Relaxed structures from a DFT study of these cases:
- an O vacancy with added N near the interface of amorphous HfO2 on amorphous In2O3
- an O vacancy near the interface of amorphous HfO2 on amorphous In2O3

They can include metastable forms and reference structures, such as a clean host or a free molecule. Learned potentials proposed many of the starting structures, and made any amorphous part.

A periodic cell (Hf40In52NO157, charge +2, net moment 1 μB), relaxed in r2SCAN:
250
Lattice="11 0 0 0 11 0 0 0 26.2338" pbc="T T T"
O 10.874 9.47 0.021
Hf 7.709 8.134 0.197
Hf 5.578 5.467 0.334
O 9.515 7.15 0.294
O 5.84 9.474 0.255
O 10.964 4.55 0.469
In 1.839 5.615 0.489
In 9.783 0.191 0.61
O 1.065 0.777 0.563
O 3.885 6.432 0.571
O 7.715 0.874 0.728
O 2.696 3.637 0.987
O 2.715 9.555 1.187
In 0.745 2.8 1.276
In 5.741 0.34 1.389
In 4.375 8.291 1.409
O 3.782 1.238 1.588
O 6.485 7.208 1.654
O 8.642 9.365 1.658
O 9.89 1.946 1.861
In 10.657 8.361 1.901
In 7.927 2.874 2.037
O 5.572 4.595 2.115
O 1.461 7.171 2.095
In 2.127 0.142 2.457
O 6.11 2.007 2.641
In 4.188 3.043 2.695
O 1.076 5.048 2.888
O 8.235 4.746 3.006
O 0.212 10.181 3.077
O 1.383 2.03 3.217
O 5.611 10.151 3.215
In 7.471 9.169 3.329
O 4.271 7.508 3.406
In 6.476 5.942 3.455
In 10.118 5.374 3.565
O 9.995 7.482 3.719
In 10.3 1.445 3.881
In 2.458 6.462 3.873
O 8.269 2.032 4.098
O 3.511 4.499 4.172
O 7.141 7.577 4.514
O 2.685 10.575 4.487
In 6.359 0.955 4.567
O 4.364 1.999 4.643
O 10.47 3.478 4.63
In 1.587 3.636 4.646
In 4.259 9.069 4.858
O 7.907 10.438 4.913
In 0.811 9.613 5.064
O 2.26 8.068 5.303
O 6.43 5.005 5.417
In 8.31 3.607 5.512
O 1.341 5.587 5.616
In 8.943 7.531 5.64
O 10.704 0.488 5.663
O 9.269 5.505 5.664
In 4.816 3.704 5.82
In 3.216 0.873 6.118
O 5.118 10.682 6.146
O 6.71 2.387 6.225
O 1.834 2.553 6.403
O 10.366 8.886 6.465
O 4.633 7.898 6.64
In 8.992 10.554 6.647
In 10.795 4.987 7.022
In 2.66 6.74 7.037
O 4.192 5.178 7.249
In 6.036 6.319 7.158
O 7.602 7.869 7.205
O 9.674 3.139 7.4
In 0.333 1.576 7.493
O 4.217 2.318 7.459
O 1.877 10.869 7.539
In 6.014 1.348 7.866
In 5.75 9.299 7.879
O 7.41 10.745 8.07
O 1.569 4.997 8.189
O 10.13 0.092 8.372
O 10.094 6.414 8.388
In 2.991 3.6 8.536
O 7.292 5.108 8.595
O 1.69 7.681 8.591
In 0.351 9.243 8.574
O 4.702 10.911 8.964
In 8.273 7.146 9.114
O 5.952 7.594 9.109
O 1.515 2.127 9.319
In 8.697 3.49 9.316
In 2.661 0.286 9.528
O 6.607 2.348 9.617
O 9.555 8.853 9.707
In 0.743 6.045 9.776
In 8.624 10.782 9.986
O 10.436 4.339 10.075
O 4.034 4.148 10.207
In 6.021 4.463 10.175
O 1.343 9.966 10.401
O 9.301 1.78 10.577
In 5.55 0.753 10.817
O 6.657 9.962 10.823
In 0.395 2.79 11.017
O 7.935 7.282 11.206
O 3.558 7.421 11.244
In 5.669 7.964 11.162
O 3.57 1.046 11.293
O 7.822 4.245 11.287
O 1.668 4.743 11.545
O 0.467 7.184 11.473
O 5.737 5.868 11.745
In 9.688 8.295 11.835
In 2.003 8.636 11.858
In 3.653 5.419 11.973
O 8.981 10.309 12.085
In 8.174 2.497 12.353
O 6.615 1.161 12.511
N 10.028 3.882 12.649
O 0.965 1.804 12.797
In 7.685 5.849 12.763
In 3.083 2.187 12.965
In 0.282 5.595 12.996
O 4.406 3.708 13.134
O 5.825 8.626 13.187
In 7.113 10.234 13.207
O 0.222 9.082 13.316
O 9.501 6.86 13.46
O 3.136 9.071 13.549
In 10.231 10.873 13.639
O 9.303 1.701 13.989
O 7.183 3.506 14.113
O 3.995 6.1 14.193
O 1.457 4.08 14.306
O 3.634 1.026 14.589
O 6.746 6.023 14.607
Hf 0.178 2.65 14.716
Hf 4.526 8.117 14.745
O 8.81 9.429 14.683
Hf 5.381 4.351 14.807
O 0.828 6.548 14.772
In 2.246 10.432 14.803
O 6.904 0.396 15.135
O 0.52 0.558 15.166
Hf 10.472 8.041 15.17
Hf 7.927 2.274 15.588
O 9.694 3.719 15.603
Hf 2.439 5.55 15.567
O 6.221 8.47 15.821
O 1.205 8.888 15.765
O 3.566 3.874 15.93
O 3.88 9.787 16.072
Hf 4.915 0.655 16.19
O 5.896 2.655 16.239
O 9.25 6.596 16.295
O 3.361 7.227 16.364
O 9.147 0.895 16.549
Hf 7.153 6.867 16.46
Hf 8.069 10.141 16.515
O 0.884 2.447 16.636
O 5.685 5.397 16.72
O 10.068 9.485 16.942
Hf 9.411 4.782 17.287
Hf 0.074 0.736 17.444
O 8.047 3.282 17.438
O 1.735 5.085 17.398
Hf 2.278 8.549 17.424
O 6.239 10.755 17.477
O 3.658 1.204 17.624
Hf 2.578 3.145 17.672
O 7.853 8.411 17.764
O 1.542 10.434 17.919
Hf 6.245 4.022 18.001
O 0.653 7.516 18.146
O 7.66 5.644 18.247
O 4.403 3.474 18.561
O 10.606 4.468 18.798
Hf 9.909 8.641 18.816
O 8.461 10.432 18.813
O 10.076 1.567 19.048
O 1.495 1.693 18.968
Hf 6.562 9.701 19.131
O 3.2 9.064 19.221
Hf 2.934 0.178 19.389
Hf 1.207 5.844 19.388
O 5.851 7.855 19.386
O 3.147 6.288 19.587
O 2.132 3.911 19.656
O 9.072 7.196 19.912
O 4.974 10.761 19.911
Hf 0.237 2.94 20.14
O 6.148 4.477 20.086
Hf 7.157 6.411 20.218
O 10.49 9.903 20.255
Hf 8.936 0.608 20.442
Hf 4.096 3.688 20.535
Hf 4.037 7.681 20.527
O 7.207 1.804 20.608
O 0.525 7.422 20.678
O 3.669 1.724 20.799
O 7.188 10.237 21.066
O 0.286 4.913 21.202
O 1.933 10.754 21.214
O 8.437 5.14 21.303
O 9.586 2.489 21.353
Hf 5.628 0.79 21.547
O 5.49 6.648 21.52
Hf 0.852 9.104 21.743
Hf 7.461 3.494 21.839
Hf 9.909 6.533 21.847
O 1.091 2.47 22.006
O 3.2 4.726 22.007
O 7.814 7.591 22.006
O 2.799 8.069 22.067
O 5.38 2.863 22.161
O 9.329 0.117 22.386
O 10.025 8.52 22.658
O 4.26 10.922 22.735
Hf 2.47 1.054 22.827
Hf 8.056 9.551 22.886
Hf 1.322 4.435 23.026
O 6.476 4.774 23.224
O 0.659 6.447 23.237
Hf 10.242 1.778 23.288
Hf 6.494 6.794 23.381
O 6.79 0.319 23.52
O 8.229 2.784 23.523
Hf 4.458 4.381 23.622
O 6.173 8.823 23.654
O 0.814 0.576 23.817
O 3.012 2.801 23.826
O 1.169 9.014 23.843
O 9.221 6.269 23.916
O 10.782 3.637 24.047
O 4.569 6.418 23.988
Hf 2.639 7.298 24.014
O 2.499 5.208 24.538
Hf 5.036 10.296 24.531
Hf 10.483 7.849 24.696
O 8.597 9.011 24.809
O 3.137 0.391 24.889
O 3.542 8.886 24.949
O 9.365 1.12 25.025
Hf 7.435 1.765 25.091
In 9.398 4.723 25.33
O 6.892 6.547 25.431
O 4.979 3.872 25.526
O 5.486 1.122 25.576
O 1.292 7.354 25.642
Hf 1.795 10.04 25.577
In 3.571 2.214 25.866
O 7.827 3.598 26.193

A periodic cell (Hf40In52NO157, charge +3), relaxed in r2SCAN:
250
Lattice="11 0 0 0 11 0 0 0 26.2338" pbc="T T T"
O 7.773 3.722 0.014
O 10.869 9.515 -0.003
Hf 7.712 8.145 0.203
Hf 5.737 5.403 0.343
O 9.538 7.155 0.251
O 5.822 9.438 0.294
O 10.996 4.605 0.457
In 1.868 5.678 0.467
O 4.005 6.358 0.496
In 9.803 0.248 0.64
O 1.03 0.851 0.589
O 7.705 0.926 0.753
O 2.71 3.681 1.013
O 2.752 9.687 1.101
In 4.216 8.246 1.284
In 5.707 0.327 1.405
In 0.749 2.914 1.421
O 3.762 1.273 1.607
O 6.648 7.078 1.631
O 8.68 9.368 1.641
In 10.763 8.289 1.842
O 9.882 2.015 1.923
O 1.576 7.202 2.021
In 7.891 2.864 2.062
O 5.617 4.549 2.141
In 2.099 0.147 2.448
O 6.089 1.981 2.681
In 4.192 3.05 2.711
O 0.997 4.741 2.985
O 0.219 10.113 3.055
O 1.336 1.938 3.321
O 8.199 4.663 3.254
O 4.326 7.426 3.315
In 7.497 9.173 3.285
O 5.635 10.16 3.256
In 6.324 6.002 3.476
In 10.143 5.324 3.653
In 2.393 6.375 3.731
O 10.032 7.431 3.721
In 10.272 1.442 3.942
O 8.24 1.941 4.12
O 3.501 4.491 4.198
O 7.088 7.616 4.509
O 2.7 10.489 4.472
In 6.352 0.904 4.583
O 4.347 1.977 4.675
In 1.573 3.575 4.692
In 4.284 8.988 4.776
O 10.401 3.422 4.895
O 7.922 10.357 4.948
In 0.813 9.493 4.991
O 2.279 7.96 5.214
In 8.177 3.686 5.341
O 6.329 5.031 5.427
In 8.898 7.534 5.571
O 10.737 0.404 5.679
O 1.291 5.534 5.674
O 9.221 5.518 5.835
In 4.762 3.667 5.86
In 3.23 0.796 6.076
O 5.13 10.627 6.139
O 6.68 2.42 6.231
O 1.886 2.489 6.436
O 10.386 8.808 6.477
O 4.621 7.84 6.608
In 9.035 10.508 6.643
In 10.782 4.85 7.04
In 2.633 6.688 6.958
In 6 6.273 7.185
O 7.648 7.78 7.232
O 4.126 5.122 7.303
In 0.353 1.518 7.454
O 4.195 2.21 7.547
O 1.912 10.726 7.529
O 9.802 3.029 7.619
In 5.79 9.254 7.78
In 6.063 1.352 7.883
O 7.436 10.716 8.034
O 1.486 4.874 8.293
O 10.167 0.046 8.431
O 1.563 7.598 8.52
In 0.356 9.251 8.526
In 2.974 3.537 8.595
O 7.193 5.063 8.596
O 9.909 5.66 8.966
O 4.815 10.822 8.984
O 5.968 7.612 9.1
In 8.245 7.046 9.156
O 1.496 1.962 9.309
In 8.826 3.666 9.323
In 2.821 0.23 9.388
O 9.555 8.742 9.64
O 6.59 2.299 9.684
In 0.916 6.037 9.882
In 8.522 10.638 9.94
In 5.996 4.371 10.188
O 4 4.117 10.267
O 9.262 1.642 10.531
O 1.238 10.23 10.484
In 5.547 0.764 10.857
In 0.297 1.228 10.871
O 10.625 3.965 10.871
O 6.678 9.972 10.883
In 5.674 8.004 11.142
O 7.918 4.264 11.213
O 7.908 7.315 11.246
O 3.568 7.572 11.188
O 3.548 1.028 11.251
O 0.455 7.328 11.424
O 1.784 5.088 11.601
O 5.772 5.868 11.696
In 9.669 8.289 11.865
In 1.981 8.709 11.904
N 10.207 3.912 12.031
In 3.728 5.535 12.013
O 9.064 10.33 12.068
In 8.192 2.496 12.299
O 6.642 1.171 12.53
O 0.964 1.695 12.787
In 7.661 5.861 12.794
In 3.058 2.254 12.9
In 0.335 5.614 13.029
O 4.428 3.733 13.127
O 5.818 8.635 13.183
In 7.117 10.231 13.208
O 9.53 6.769 13.431
O 0.189 9.079 13.381
O 3.129 9.118 13.559
In 10.139 10.832 13.811
O 9.362 1.776 13.914
O 7.245 3.587 14.03
O 1.462 4.056 14.225
O 4.006 6.143 14.184
O 3.619 1.09 14.55
O 6.722 6.063 14.622
Hf 0.214 2.627 14.734
O 8.763 9.396 14.682
Hf 5.385 4.373 14.805
O 0.818 6.534 14.832
Hf 4.535 8.167 14.763
In 2.257 10.485 14.822
O 6.927 0.425 15.111
O 0.512 0.554 15.217
Hf 10.506 8.051 15.226
Hf 7.943 2.315 15.531
O 9.738 3.756 15.537
Hf 2.463 5.577 15.578
O 6.229 8.515 15.825
O 1.237 8.91 15.774
O 3.568 3.902 15.911
O 3.908 9.835 16.046
Hf 4.908 0.705 16.165
O 5.915 2.7 16.162
O 9.234 6.619 16.279
O 3.368 7.255 16.36
O 9.162 0.929 16.479
Hf 7.148 6.901 16.482
Hf 8.046 10.175 16.529
O 0.894 2.468 16.635
O 5.681 5.42 16.73
O 10.062 9.511 16.919
Hf 9.426 4.804 17.249
O 8.056 3.313 17.367
O 1.729 5.104 17.377
Hf 0.073 0.761 17.471
Hf 2.273 8.555 17.454
O 6.234 10.814 17.463
O 3.647 1.238 17.593
Hf 2.583 3.175 17.684
O 7.857 8.447 17.76
O 1.532 10.45 17.929
Hf 6.263 4.048 18.001
O 0.621 7.534 18.097
O 7.679 5.661 18.236
O 4.418 3.489 18.546
O 10.601 4.497 18.768
Hf 9.906 8.678 18.822
O 8.455 10.488 18.787
O 10.059 1.622 19.039
O 1.49 1.73 18.962
Hf 6.551 9.758 19.135
O 3.228 9.131 19.2
Hf 2.937 0.221 19.397
Hf 1.186 5.877 19.376
O 5.852 7.908 19.354
O 3.107 6.392 19.491
O 2.14 3.955 19.64
O 9.049 7.252 19.904
O 4.98 10.822 19.908
Hf 0.229 2.982 20.145
O 6.149 4.511 20.066
Hf 7.151 6.451 20.21
O 10.479 9.967 20.235
Hf 8.927 0.657 20.447
Hf 4.111 3.713 20.533
Hf 4.03 7.721 20.495
O 7.202 1.856 20.608
O 0.494 7.479 20.619
O 3.661 1.762 20.798
O 7.195 10.288 21.058
O 0.28 4.952 21.173
O 1.922 10.804 21.201
O 8.434 5.179 21.283
O 9.578 2.531 21.359
O 5.476 6.685 21.465
Hf 5.631 0.836 21.563
Hf 0.844 9.148 21.718
Hf 9.899 6.573 21.839
Hf 7.457 3.544 21.851
O 1.083 2.512 21.996
O 3.198 4.765 21.971
O 7.795 7.628 21.999
O 2.78 8.129 22.011
O 5.375 2.903 22.156
O 9.322 0.167 22.391
O 10.014 8.564 22.627
O 4.252 10.965 22.734
Hf 2.462 1.107 22.827
Hf 8.056 9.591 22.889
Hf 1.319 4.476 23.014
O 6.45 4.838 23.193
O 0.687 6.505 23.17
Hf 10.223 1.831 23.311
Hf 6.443 6.86 23.355
O 6.781 0.385 23.528
O 8.206 2.843 23.548
Hf 4.436 4.438 23.62
O 6.158 8.891 23.627
O 0.804 0.641 23.838
O 2.991 2.859 23.813
O 1.163 9.083 23.801
O 9.266 6.304 23.893
O 4.522 6.49 23.888
O 10.766 3.7 24.027
Hf 2.615 7.353 23.965
O 2.498 5.257 24.515
Hf 5.016 10.335 24.532
Hf 10.48 7.904 24.669
O 8.59 9.036 24.794
O 3.129 0.463 24.867
O 3.525 8.931 24.932
O 9.34 1.181 25.05
Hf 7.408 1.812 25.108
In 9.417 4.801 25.361
O 6.891 6.594 25.369
O 5.01 3.868 25.491
Hf 1.762 10.127 25.542
O 5.476 1.122 25.611
O 1.291 7.401 25.591
In 3.55 2.263 25.88

A periodic cell (Hf40In52NO157, charge +4, net moment 1 μB), relaxed in r2SCAN:
250
Lattice="11 0 0 0 11 0 0 0 26.2338" pbc="T T T"
O 7.687 3.747 0.016
Hf 7.698 8.215 0.183
O 5.888 9.514 0.165
Hf 5.651 5.44 0.358
In 1.882 5.671 0.427
O 9.511 7.195 0.409
In 9.761 0.258 0.495
O 1.113 0.82 0.627
O 10.75 4.657 0.562
O 3.964 6.462 0.574
O 7.649 0.997 0.665
O 2.548 3.707 1.024
O 2.739 9.569 1.224
In 5.729 0.357 1.383
In 4.454 8.336 1.46
O 8.648 9.548 1.546
O 3.779 1.33 1.625
In 0.659 2.914 1.599
O 6.567 7.243 1.679
O 9.844 1.881 1.833
In 10.751 8.547 1.911
In 7.916 2.905 2.032
O 5.582 4.578 2.161
O 1.097 6.853 2.157
In 10.02 5.71 2.351
In 2.166 0.171 2.515
O 6.167 1.933 2.728
In 4.218 3.046 2.762
O 5.516 9.84 2.928
O 8.216 4.829 3.115
O 0.412 4.417 3.195
In 7.522 9.14 3.225
O 0.27 10.149 3.213
O 1.186 1.841 3.444
O 4.256 7.276 3.389
O 9.571 7.556 3.409
In 6.248 6.106 3.501
In 10.131 0.992 3.797
In 2.286 6.343 3.809
O 8.454 2.201 4.033
O 3.275 4.386 4.135
O 2.867 10.58 4.484
O 6.973 7.747 4.614
O 8.177 10.606 4.614
In 6.53 1.072 4.668
O 4.464 1.986 4.691
In 1.33 3.497 4.821
In 4.382 8.96 4.752
In 8.369 3.931 5.176
O 2.333 8.049 5.166
In 1.054 9.764 5.284
O 6.205 5.131 5.392
In 8.937 7.606 5.437
O 10.711 0.488 5.722
O 1.375 5.607 5.677
In 4.693 3.709 5.795
O 5.335 10.583 5.916
O 10.416 3.336 5.986
O 6.884 2.643 6.082
In 3.483 0.788 6.206
O 8.914 5.701 6.162
O 10.489 8.786 6.367
O 2.073 2.459 6.524
In 9.004 10.488 6.613
O 4.688 7.876 6.655
In 2.724 6.86 6.897
In 10.77 5.168 6.959
O 7.911 8.647 7.143
O 3.988 5.136 7.239
In 5.891 6.119 7.23
O 1.978 10.586 7.339
In 0.184 1.809 7.417
O 4.519 2.319 7.584
In 5.917 9.452 7.709
O 7.492 0.251 7.983
In 6.613 2.173 8.048
O 10.236 0.067 8.325
In 2.962 3.517 8.448
O 1.264 4.69 8.372
O 1.483 7.509 8.404
In 0.452 9.307 8.432
O 6.95 4.407 8.571
O 9.811 6.067 8.741
O 9.917 2.832 8.842
O 6.23 7.352 8.842
In 8.328 7.568 8.934
O 4.556 10.58 8.851
O 1.586 1.975 9.265
In 2.66 0.186 9.395
In 8.881 4.397 9.629
In 0.746 6.054 9.749
O 9.749 8.88 9.719
In 8.672 10.782 9.816
O 6.798 9.624 10.1
O 6.468 2.055 10.154
O 3.864 4.285 10.178
O 1.332 9.914 10.335
In 5.884 4.107 10.412
In 5.529 0.211 10.617
In 0.07 2.434 10.673
In 5.823 7.881 10.944
O 8.101 7.05 11.014
O 9.312 1.266 11.131
O 10.626 4.506 11.066
O 3.67 7.498 11.08
O 3.598 0.705 11.255
O 7.858 4.08 11.442
O 0.686 7.064 11.505
O 5.85 5.875 11.588
In 9.723 8.176 11.755
In 2.079 8.666 11.788
In 3.826 5.588 11.946
O 8.649 9.962 12.166
In 7.723 2.175 12.309
O 2.028 4.502 12.268
O 6.187 0.743 12.581
O 0.536 1.766 12.656
In 7.668 5.788 12.724
In 4.001 1.887 12.84
In 10.286 0.054 12.902
O 4.843 3.745 12.887
In 0.117 5.482 12.886
O 5.78 8.542 13.007
N 2.21 3.583 13.217
O 0.114 9.085 13.162
O 9.492 6.73 13.377
O 3.09 9.094 13.526
In 7.118 9.997 13.598
O 9.108 1.655 13.893
O 7.149 3.433 14.069
O 4.006 6.089 14.1
O 1.266 3.87 14.172
O 3.681 0.99 14.625
O 6.798 5.994 14.564
O 0.827 6.43 14.613
Hf 10.974 2.291 14.679
Hf 4.488 8.107 14.658
Hf 5.413 4.381 14.8
In 2.183 10.454 14.791
O 0.345 0.325 14.911
O 8.731 9.18 14.941
Hf 10.482 8.024 15.019
O 6.947 0.412 15.227
O 9.72 3.695 15.523
Hf 7.9 2.299 15.578
Hf 2.431 5.621 15.57
O 6.144 8.471 15.696
O 1.159 8.807 15.722
O 3.518 3.922 15.774
O 3.816 9.781 16.066
O 5.862 2.693 16.223
O 9.313 6.6 16.226
Hf 4.922 0.636 16.255
O 3.365 7.222 16.297
Hf 7.222 6.964 16.41
O 9.257 1.038 16.499
O 0.959 2.256 16.503
Hf 8.201 10.24 16.645
O 5.711 5.477 16.66
Hf 9.427 4.789 17.214
O 10.182 9.749 17.189
O 1.688 5.062 17.324
O 8.027 3.337 17.396
Hf 2.325 8.615 17.387
O 6.241 10.721 17.489
Hf 0.062 0.711 17.551
Hf 2.542 3.122 17.63
O 3.698 1.262 17.656
O 7.905 8.46 17.722
O 1.666 10.49 17.84
Hf 6.233 4.106 17.968
O 0.711 7.542 18.12
O 7.679 5.712 18.189
O 4.351 3.611 18.477
O 10.593 4.503 18.755
Hf 10.047 8.645 18.911
O 8.404 10.529 18.857
O 1.477 1.715 18.959
O 10.056 1.623 19.084
O 3.21 9.08 19.204
Hf 6.556 9.725 19.172
O 5.843 7.875 19.347
Hf 2.949 0.205 19.408
Hf 1.191 5.876 19.363
O 2.1 3.937 19.606
O 3.136 6.292 19.566
O 9.029 7.268 19.927
O 4.97 10.788 19.921
O 6.136 4.524 20.041
Hf 0.216 2.996 20.145
Hf 7.149 6.449 20.193
O 10.534 9.997 20.266
Hf 8.887 0.688 20.473
Hf 4.078 3.764 20.483
Hf 4.026 7.693 20.506
O 7.187 1.882 20.635
O 0.46 7.52 20.602
O 3.692 1.794 20.741
O 7.167 10.301 21.098
O 0.275 4.983 21.17
O 1.95 10.806 21.214
O 8.416 5.196 21.304
O 9.556 2.569 21.38
O 5.489 6.685 21.485
Hf 5.603 0.862 21.552
Hf 9.883 6.601 21.847
Hf 0.866 9.163 21.766
Hf 7.44 3.569 21.872
O 1.083 2.534 21.982
O 3.181 4.765 21.98
O 7.804 7.638 22.025
O 2.773 8.121 22.025
O 5.356 2.942 22.163
O 9.307 0.18 22.393
O 4.239 0.004 22.734
O 10.023 8.575 22.653
Hf 2.445 1.117 22.843
Hf 8.055 9.597 22.89
Hf 1.321 4.497 23.005
O 6.445 4.849 23.244
O 0.674 6.527 23.189
Hf 10.23 1.841 23.286
Hf 6.436 6.877 23.376
O 6.77 0.437 23.527
O 8.246 2.985 23.604
Hf 4.43 4.432 23.618
O 6.168 8.916 23.62
O 0.776 0.64 23.791
O 2.964 2.871 23.828
O 9.26 6.31 23.93
O 4.513 6.492 23.903
O 1.165 9.075 23.854
Hf 2.627 7.376 23.992
O 10.83 3.679 24.076
O 2.477 5.277 24.529
Hf 5.011 10.364 24.535
Hf 10.494 7.888 24.701
O 8.628 9.033 24.801
O 3.094 0.452 24.88
O 3.539 8.949 24.938
O 9.29 1.207 24.978
Hf 7.335 1.841 25.075
In 9.302 4.656 25.205
O 6.856 6.625 25.415
O 4.896 3.925 25.537
O 5.402 1.186 25.588
O 1.298 7.409 25.646
Hf 1.823 10.082 25.644
In 3.435 2.274 25.906
O 10.883 9.526 26.229

A periodic cell (Hf40In52NO157, charge +4, net moment 1 μB), relaxed in r2SCAN:
250
Lattice="11 0 0 0 11 0 0 0 26.2338" pbc="T T T"
O 7.66 3.731 0.023
O 10.946 9.528 0.067
Hf 7.668 8.137 0.191
O 5.917 9.44 0.154
In 9.521 0.03 0.333
Hf 5.694 5.339 0.393
In 1.929 5.597 0.442
O 9.545 7.161 0.394
O 1.484 0.882 0.557
O 7.589 0.94 0.583
O 10.718 4.572 0.6
O 4.004 6.382 0.582
O 2.504 3.66 1.074
O 2.814 9.504 1.273
In 5.758 0.272 1.404
In 4.515 8.239 1.471
O 9.927 1.608 1.644
In 0.633 2.812 1.594
O 8.621 9.457 1.564
O 3.891 1.289 1.717
O 6.618 7.135 1.689
In 8.02 2.793 1.95
In 10.835 8.438 1.911
O 5.576 4.529 2.202
O 1.116 6.638 2.232
In 10.01 5.646 2.351
In 2.308 0.127 2.576
O 6.295 1.849 2.722
In 4.356 2.964 2.852
O 5.558 9.712 2.896
O 8.191 4.753 3.059
O 0.447 10.012 3.176
In 7.566 9.058 3.29
O 1.241 1.77 3.415
O 10.942 4.097 3.38
O 4.317 7.22 3.412
O 9.634 7.509 3.403
In 10.219 0.764 3.625
In 6.34 5.993 3.56
O 8.66 2.083 3.854
In 2.397 6.309 3.867
O 3.232 4.315 4.108
O 3 10.581 4.592
O 8.303 10.563 4.571
In 6.751 1.155 4.701
O 7.1 7.626 4.656
In 4.455 8.943 4.724
O 4.716 2.012 4.774
In 1.363 3.458 4.805
In 8.9 3.8 4.949
O 2.353 8 5.14
In 1.153 9.707 5.304
O 6 5.167 5.453
In 9.082 7.511 5.476
O 10.775 0.346 5.573
O 1.375 5.523 5.784
O 5.586 10.536 5.81
In 4.572 3.745 5.89
O 7.38 2.693 6.005
O 9.113 5.557 6.039
O 10.686 3.138 6.136
In 3.86 0.754 6.356
O 2.42 2.437 6.435
O 10.559 8.748 6.424
O 4.654 7.931 6.634
In 9.045 10.51 6.605
In 2.688 6.896 6.919
O 7.955 8.698 7.071
In 0.604 1.453 7.151
In 10.762 4.996 7.188
In 5.829 6.154 7.259
O 1.893 10.564 7.332
O 3.887 5.207 7.39
O 4.841 2.513 7.645
In 5.963 9.44 7.643
O 7.585 0.396 8.033
In 7.336 2.597 8.013
O 10.291 0.161 8.268
O 4.481 10.807 8.406
In 3.052 3.467 8.486
O 1.57 7.489 8.522
In 0.404 9.234 8.486
O 6.933 4.75 8.604
O 9.355 3.3 8.673
O 1.129 4.42 8.706
O 9.924 6.298 8.719
O 6.2 7.49 8.791
In 8.319 7.715 8.887
O 1.572 1.883 9.043
In 2.655 0.115 9.401
O 9.661 9.046 9.724
In 8.749 10.949 9.808
In 8.773 4.965 9.896
In 10.925 2.835 9.995
In 0.988 6.05 9.974
O 6.657 9.695 9.974
In 5.673 0.506 10.08
O 6.796 2.234 10.075
O 3.885 3.992 10.311
In 5.882 4.191 10.342
O 1.278 9.98 10.375
In 5.581 8 10.846
O 8.14 6.977 10.898
O 3.542 7.526 11.004
O 3.856 0.646 11.052
O 9.673 1.431 11.094
O 10.429 4.545 11.142
O 0.392 7.369 11.447
O 5.716 5.982 11.523
O 1.663 2.302 11.562
O 7.691 4.25 11.59
O 1.802 5.217 11.761
In 9.58 8.294 11.803
In 1.99 8.653 11.793
In 3.741 5.501 11.996
O 8.585 10.162 12.016
O 6.364 0.837 12.344
In 7.884 2.328 12.276
N 2.101 2.484 12.613
In 4.454 1.722 12.708
In 10.26 0.188 12.806
In 7.488 6.034 12.761
In 0.125 5.659 12.922
O 5.801 8.483 12.948
O 4.637 3.734 13.022
O 10.959 9.274 13.295
O 9.378 6.829 13.393
O 3.071 9.128 13.473
In 7.018 10.072 13.46
O 0.909 1.016 13.814
O 9.29 1.827 13.843
O 7.012 3.24 14.14
O 3.91 6.049 14.154
O 0.955 4.221 14.323
O 3.958 0.938 14.518
O 6.662 5.877 14.608
Hf 4.362 8.053 14.632
In 2.269 10.652 14.61
O 0.772 6.781 14.704
Hf 0.023 2.616 14.837
O 8.579 9.229 14.801
Hf 5.302 4.28 14.869
Hf 10.417 8.255 15.136
O 6.927 0.404 15.173
Hf 2.248 5.563 15.488
Hf 7.875 2.27 15.649
O 6.008 8.414 15.614
O 9.557 3.678 15.709
O 1.081 9.39 15.735
O 3.398 3.848 15.82
O 3.748 9.827 16.086
O 3.145 7.262 16.22
Hf 4.908 0.622 16.299
O 5.806 2.646 16.326
O 9.119 6.587 16.268
O 9.327 0.892 16.41
Hf 7.059 6.916 16.424
O 0.96 2.017 16.49
Hf 8.116 10.15 16.565
O 5.586 5.417 16.735
O 9.991 9.338 17.015
Hf 9.28 4.853 17.333
O 1.621 5.006 17.317
Hf 2.269 8.738 17.293
O 7.946 3.286 17.507
O 6.314 10.864 17.523
O 3.53 1.153 17.631
Hf 2.521 3.114 17.644
Hf 10.951 0.71 17.707
O 7.549 8.486 17.652
Hf 6.159 4.059 18.036
O 0.744 7.513 18.041
O 7.558 5.702 18.261
O 1.246 10.303 18.297
O 4.304 3.468 18.534
O 10.545 4.55 18.794
O 8.559 10.42 18.823
O 1.401 1.739 18.975
Hf 10.168 8.684 18.99
O 9.954 1.698 19.104
O 3.252 9.093 19.083
Hf 6.589 9.723 19.144
Hf 1.203 5.891 19.31
Hf 2.894 0.184 19.45
O 5.813 7.919 19.423
O 2.072 3.95 19.617
O 3.14 6.276 19.602
O 8.999 7.348 19.878
O 4.956 10.781 19.9
O 6.05 4.517 20.103
Hf 0.175 3.042 20.176
Hf 7.104 6.476 20.231
O 10.464 10.04 20.437
Hf 8.877 0.637 20.515
Hf 4.029 3.736 20.535
Hf 3.991 7.738 20.488
O 7.169 1.858 20.636
O 0.44 7.58 20.561
O 3.625 1.754 20.788
O 7.197 10.271 21.073
O 0.254 5.013 21.185
O 1.943 10.762 21.235
O 8.403 5.189 21.269
O 9.537 2.547 21.405
Hf 5.582 0.828 21.541
O 5.434 6.718 21.502
Hf 7.402 3.561 21.85
Hf 9.863 6.603 21.845
Hf 0.85 9.17 21.85
O 1.077 2.561 21.982
O 3.154 4.734 22.026
O 7.796 7.591 22.039
O 2.752 8.123 22.044
O 5.318 2.882 22.188
O 9.224 0.192 22.456
O 9.999 8.554 22.699
O 4.242 10.915 22.692
Hf 2.451 1.096 22.837
Hf 8.05 9.562 22.916
Hf 1.293 4.49 23.013
O 6.388 4.825 23.208
O 0.673 6.544 23.189
Hf 10.209 1.839 23.291
Hf 6.375 6.84 23.379
O 6.73 0.412 23.52
O 8.187 3.003 23.595
O 6.2 8.879 23.649
O 0.737 0.606 23.698
Hf 4.388 4.371 23.679
O 2.928 2.824 23.883
O 9.276 6.287 23.935
O 4.48 6.448 23.927
O 1.16 9.049 23.922
Hf 2.616 7.348 24.012
O 10.805 3.67 24.088
O 2.45 5.245 24.548
Hf 4.996 10.332 24.522
Hf 10.504 7.85 24.735
O 3.09 0.359 24.776
O 8.671 9.092 24.872
O 9.227 1.247 24.96
Hf 7.245 1.842 25.024
O 3.558 8.886 24.975
In 9.288 4.632 25.219
O 6.863 6.554 25.404
O 5.338 1.119 25.595
O 4.895 3.845 25.569
O 1.297 7.353 25.701
Hf 1.886 10.042 25.72
In 3.302 2.134 25.987
